Relaxed surfaces of CaAl2As2O7 (R-3c)

Miller indices refer to the conventional cell with roughly a = 5.1 Å, c = 44.6 Å. A slab's termination, or an adsorbate's site, needn't be the most stable one. Unless it was free, the lattice is the bulk crystal's, which may come from another functional.

A (11-20) slab (20 Al, 20 As, 10 Ca and 70 O atoms), relaxed in r2SCAN:
120
Lattice="8.8953 0 0 2.9651 15.0256 0 0 0 28.5763" pbc="T T F"
O 6.735 0.576 8.296
O 8.09 6.936 8.296
O 6.173 8.939 8.539
O 2.722 13.599 8.539
O 7.413 3.756 8.644
As 7.845 8.683 8.644
As 9.945 13.855 8.644
As 1.609 1.113 8.718
As 4.321 6.4 8.718
O 3.695 8.08 8.661
O 5.2 14.458 8.661
O 4.448 11.269 8.93
Al 7.422 2.069 9.1
Al 7.404 5.443 9.1
Al 4.66 9.558 9.159
Al 4.236 12.98 9.159
Ca 4.613 0.285 9.744
O 8.987 1.32 9.71
O 5.838 6.193 9.71
Ca 10.213 7.227 9.744
O 2.736 1.52 10.06
O 3.194 5.993 10.06
O 6.142 1.951 10.343
O 8.683 5.562 10.343
O 7.966 8.561 10.501
O 9.824 13.977 10.501
O 4.48 9.19 10.931
O 4.415 13.348 10.931
O 10.599 9.025 11.049
O 7.192 13.514 11.049
O 8.895 11.269 11.492
Al 8.981 9.578 11.56
Al 8.81 12.96 11.56
Ca 8.765 0.009 11.728
Al 2.875 2.085 11.718
Al 3.055 5.428 11.718
Ca 6.061 7.504 11.728
As 3.083 9.95 11.735
As 5.813 12.588 11.735
O 2.965 3.756 11.882
As 5.878 2.519 11.966
As 8.948 4.994 11.966
O 4.47 1.395 12.231
O 1.46 6.118 12.231
O 7.155 1.502 12.72
O 7.671 6.01 12.72
O 1.666 1.4 12.816
O 4.265 6.113 12.816
O 3.154 8.957 13.234
O 8.69 8.965 13.234
O 5.741 13.582 13.234
O 9.101 13.573 13.234
O 6.041 8.93 13.626
O 2.855 13.608 13.626
O 4.448 11.269 14.126
Al 4.495 9.574 14.207
As 7.464 9.833 14.219
As 10.327 12.706 14.219
Al 4.401 12.965 14.207
Ca 4.448 0 14.288
Ca 1.483 7.513 14.288
Al 7.46 2.061 14.37
As 1.534 2.32 14.358
O 7.413 3.756 14.45
As 4.397 5.193 14.358
Al 7.366 5.452 14.37
O 9.006 1.417 14.95
O 5.82 6.095 14.95
O 6.119 1.444 15.342
O 2.76 1.453 15.342
O 3.17 6.06 15.342
O 8.706 6.069 15.342
O 7.596 8.913 15.76
O 10.195 13.626 15.76
O 4.19 9.015 15.857
O 4.706 13.523 15.857
O 10.4 8.907 16.345
O 7.39 13.631 16.345
As 2.913 10.032 16.611
As 5.983 12.506 16.611
O 8.895 11.269 16.694
As 6.048 2.438 16.841
As 8.778 5.075 16.841
Ca 5.8 7.522 16.848
Ca 3.096 15.016 16.848
Al 8.805 9.597 16.859
Al 8.985 12.941 16.859
Al 3.051 2.065 17.017
Al 2.879 5.447 17.017
O 2.965 3.756 17.084
O 4.668 1.512 17.527
O 1.262 6.001 17.527
O 7.445 1.677 17.645
O 7.381 5.836 17.645
O 2.036 1.048 18.075
O 3.894 6.464 18.075
O 3.177 9.464 18.234
O 5.718 13.075 18.234
O 8.666 9.033 18.516
O 9.124 13.505 18.516
Ca 1.647 7.798 18.832
Ca 7.248 14.74 18.832
O 6.022 8.832 18.866
O 2.873 13.706 18.866
Al 7.625 2.046 19.417
Al 7.201 5.467 19.417
Al 4.457 9.582 19.476
Al 4.438 12.956 19.476
O 7.413 3.756 19.646
O 6.66 0.567 19.915
As 1.915 1.17 19.932
As 4.015 6.343 19.932
O 8.165 6.946 19.915
As 7.539 8.626 19.858
O 4.448 11.269 19.932
As 10.251 13.912 19.858
O 9.138 1.426 20.037
O 5.687 6.087 20.037
O 3.77 8.089 20.281
O 5.125 14.449 20.281

A (11-26) slab (20 Al, 20 As, 10 Ca and 70 O atoms), relaxed in r2SCAN with the first 44 atoms held:
120
Lattice="8.8953 0 0 2.9651 15.8791 0 0 0 27.1692" pbc="T T F"
O 7.653 3.801 11.57
O 4.267 3.767 11.668
Al 8.895 7.397 11.821
Al 10.378 15.337 11.821
As 2.965 7.646 11.906
As 4.448 15.586 11.906
O 10.197 11.542 12.15
O 4.688 11.508 12.248
O 3.025 14.537 12.195
O 7.413 1.063 12.37
O 8.895 9.003 12.37
O 7.353 11.407 12.544
O 5.689 14.436 12.491
O 9.076 14.402 12.59
As 4.448 2.419 12.833
As 5.93 10.359 12.833
Al 7.413 2.668 12.918
Al 8.895 10.608 12.918
O 3.146 6.298 13.071
O 8.655 6.265 13.17
O 5.99 6.164 13.465
Ca 1.483 4.618 13.585
Ca 2.965 12.557 13.585
O 5.87 3.071 13.704
O 3.206 2.97 14
O 8.715 2.937 14.098
Al 4.448 6.567 14.251
As 7.413 6.816 14.336
Al 5.93 14.506 14.251
As 8.895 14.755 14.336
O 5.75 10.712 14.579
O 7.473 13.707 14.625
O 9.136 10.678 14.678
O 2.965 0.232 14.8
O 4.448 8.172 14.8
O 10.137 13.606 14.921
O 2.905 10.577 14.974
O 4.628 13.572 15.02
As 8.895 1.589 15.263
Al 2.965 1.838 15.348
As 10.378 9.528 15.263
Al 4.448 9.777 15.348
O 7.593 5.468 15.501
O 4.207 5.434 15.6
O 7.219 12.917 7.517
O 8.498 10.416 7.758
As 5.556 13.034 7.842
As 4.644 5.444 7.946
O 5.351 14.815 7.917
O 9.706 13.635 8.028
O 3.958 7.097 8.205
Al 8.618 12.159 8.194
O 8.886 7.676 8.442
O 6.516 8.16 8.64
As 9.082 15.234 8.66
O 6.062 5.528 8.988
Ca 1.809 6.326 8.954
As 8.069 9.195 8.986
O 3.47 4.63 9.063
Al 7.572 6.543 9.132
Ca 3.051 14.083 9.057
Al 3.047 0.004 9.241
O 8.75 5.09 9.253
Al 4.858 8.183 9.371
O 3.198 1.701 9.579
O 5.572 12.566 9.641
O 7.571 15 9.596
O 4.489 9.804 9.787
O 8.939 12.064 9.952
O 10.227 15.188 10.043
As 8.787 3.532 10.148
O 2.848 12.114 10.097
Al 3.126 3.318 10.247
O 4.64 15.267 10.218
Al 4.462 11.387 10.416
As 10.331 11.056 10.455
O 7.542 6.95 10.829
O 4.298 7.186 10.809
O 1.501 3.765 10.943
O 1.56 6.959 11.07
Ca 7.36 13.326 11.254
Ca 5.882 5.421 11.359
Ca 5.978 3.814 15.81
Ca 7.466 11.788 15.915
O 1.405 2.276 16.099
O 1.464 5.47 16.226
O 4.318 2.285 16.34
O 7.562 2.049 16.36
As 4.495 14.058 16.714
Al 10.364 13.727 16.754
Al 8.734 5.917 16.922
As 3.073 5.703 17.021
O 10.185 9.847 16.951
O 4.599 9.926 17.126
O 3.082 13.001 17.072
O 5.886 13.05 17.217
O 10.337 15.31 17.382
O 9.254 12.549 17.528
O 8.662 7.534 17.59
O 7.254 10.114 17.573
Al 7.003 1.052 17.798
O 3.111 4.145 17.917
Al 8.814 9.231 17.928
Al 4.288 2.692 18.037
O 8.39 4.605 18.107
Ca 2.879 11.031 18.112
As 3.791 0.04 18.183
Ca 1.156 2.909 18.215
O 5.798 3.707 18.182
O 5.345 1.075 18.529
As 5.744 9.881 18.509
O 2.975 1.559 18.727
O 7.902 2.138 18.964
Al 6.207 12.955 18.975
O 5.119 11.479 19.141
As 7.217 3.791 19.224
O 9.475 10.299 19.252
As 9.27 12.08 19.327
O 6.328 14.698 19.412
O 7.607 12.197 19.652

A (0001) slab (8 Al, 8 As, 4 Ca and 28 O atoms), relaxed in r2SCAN:
48
Lattice="5.1357 0 0 0 8.8953 0 0 0 30.0456" pbc="T T F"
Ca 0.013 0.24 8.133
O 1.159 2.255 8.747
O 3.778 1.883 8.859
O 4.596 4.647 8.932
O 1.628 6.145 8.935
O 2.101 8.835 8.906
O 4.356 7.283 9.024
Al 4.925 3.069 9.527
Al 2.698 7.319 9.626
As 2.342 1.487 9.796
As 0.163 5.938 9.855
O 5.063 2.933 11.219
O 2.64 7.451 11.315
As 2.561 4.461 12.674
As 0.005 8.884 12.728
Al 5.121 2.964 12.918
Al 2.581 7.415 13.005
O 1.637 3.194 13.538
O 4.524 1.428 13.59
O 4.101 4.27 13.565
O 1.956 5.866 13.608
O 1.54 8.712 13.633
O 4.214 7.67 13.658
Ca 2.568 1.483 15.023
Ca 0 5.93 15.023
O 3.596 3.149 16.413
O 0.922 4.19 16.388
O 3.18 5.994 16.437
O 0.612 1.537 16.456
O 1.035 7.591 16.481
O 3.499 8.667 16.507
Al 2.555 4.445 17.041
Al 0.015 0.001 17.128
As 5.13 2.976 17.318
As 2.575 7.399 17.372
O 2.496 4.41 18.73
O 0.072 0.032 18.827
As 4.972 5.922 20.191
As 2.794 1.479 20.25
Al 2.438 4.541 20.42
Al 0.211 8.791 20.519
O 0.78 4.578 21.022
O 3.034 3.025 21.14
O 3.508 5.715 21.11
O 0.539 7.213 21.114
O 1.357 1.082 21.187
O 3.977 0.71 21.298
Ca 5.122 2.725 21.913
